Relaxed structures: Fm-3m Ag(111) on Cmcm CsCuO(110)

4 cells of Ag(111) on 1 of CsCuO(110), with [1-21] along [001]; the film is strained by +2.6% and −1.7% in the plane and −0.2% along its normal. The learned potential PET-MAD placed the film on the substrate, for up to three pairs of terminations. DFT then relaxed up to 6 Å on each side of the interface, with the rest of the substrate held and the rest of the film rigid, and the same atoms of each slab alone.

The interface (Ag20Cs10Cu10O10), relaxed in r2SCAN+rVV10:
50
Lattice="4.9161 0 0 0 5.9262 0 0 0 50.4" pbc="T T F"
Cs 1.231 3.441 6.871
O 3.676 5.013 7.871
Cu 2.452 0.285 8.471
Cu 4.906 0.279 8.472
O 1.218 1.478 9.085
Cs 3.683 3.069 10.152
Cs 1.229 0.386 12.008
O 3.687 2.047 12.984
Cu 0 3.206 13.665
Cu 2.458 3.206 13.665
O 1.229 4.365 14.346
Cs 3.687 0.099 15.323
Cs 1.229 3.268 17.186
O 3.687 4.929 18.162
Cu 0 0.162 18.843
Cu 2.458 0.162 18.843
O 1.229 1.321 19.525
Cs 3.687 2.981 20.501
Cs 1.229 0.225 22.364
O 3.687 1.885 23.34
Cu 0 3.044 24.021
Cu 2.458 3.044 24.021
O 1.229 4.203 24.703
Cs 3.687 5.864 25.679
Cs 1.193 3.239 27.569
O 3.647 4.854 28.577
Cu 2.415 0.112 29.184
Cu 4.878 0.111 29.186
O 1.189 1.299 29.753
Cs 3.645 2.894 30.855
Ag 0.945 0.843 34.138
Ag 3.399 2.317 34.237
Ag 0.948 3.806 34.173
Ag 3.402 5.289 34.169
Ag 2.66 0.834 36.518
Ag 0.218 2.321 36.51
Ag 2.666 3.814 36.521
Ag 0.206 5.292 36.499
Ag 4.364 0.843 38.853
Ag 1.906 2.324 38.853
Ag 4.364 3.806 38.853
Ag 1.906 5.287 38.853
Ag 1.142 0.844 41.184
Ag 3.6 2.325 41.184
Ag 1.142 3.807 41.184
Ag 3.6 5.288 41.184
Ag 2.826 0.844 43.534
Ag 0.368 2.325 43.534
Ag 2.826 3.807 43.534
Ag 0.368 5.288 43.534

The strained slab of Fm-3m Ag(111) alone (Ag20), relaxed in r2SCAN+rVV10:
20
Lattice="4.9161 0 0 0 5.9262 0 0 0 22.4" pbc="T T F"
Ag 0.953 0.843 6.538
Ag 3.411 2.325 6.538
Ag 0.953 3.806 6.538
Ag 3.411 5.287 6.538
Ag 2.662 0.842 8.861
Ag 0.204 2.324 8.861
Ag 2.661 3.805 8.861
Ag 0.203 5.288 8.861
Ag 4.36 0.843 11.203
Ag 1.902 2.324 11.203
Ag 4.36 3.806 11.203
Ag 1.902 5.287 11.203
Ag 1.138 0.844 13.534
Ag 3.596 2.325 13.534
Ag 1.138 3.807 13.534
Ag 3.596 5.288 13.534
Ag 2.822 0.844 15.884
Ag 0.364 2.325 15.884
Ag 2.822 3.807 15.884
Ag 0.364 5.288 15.884
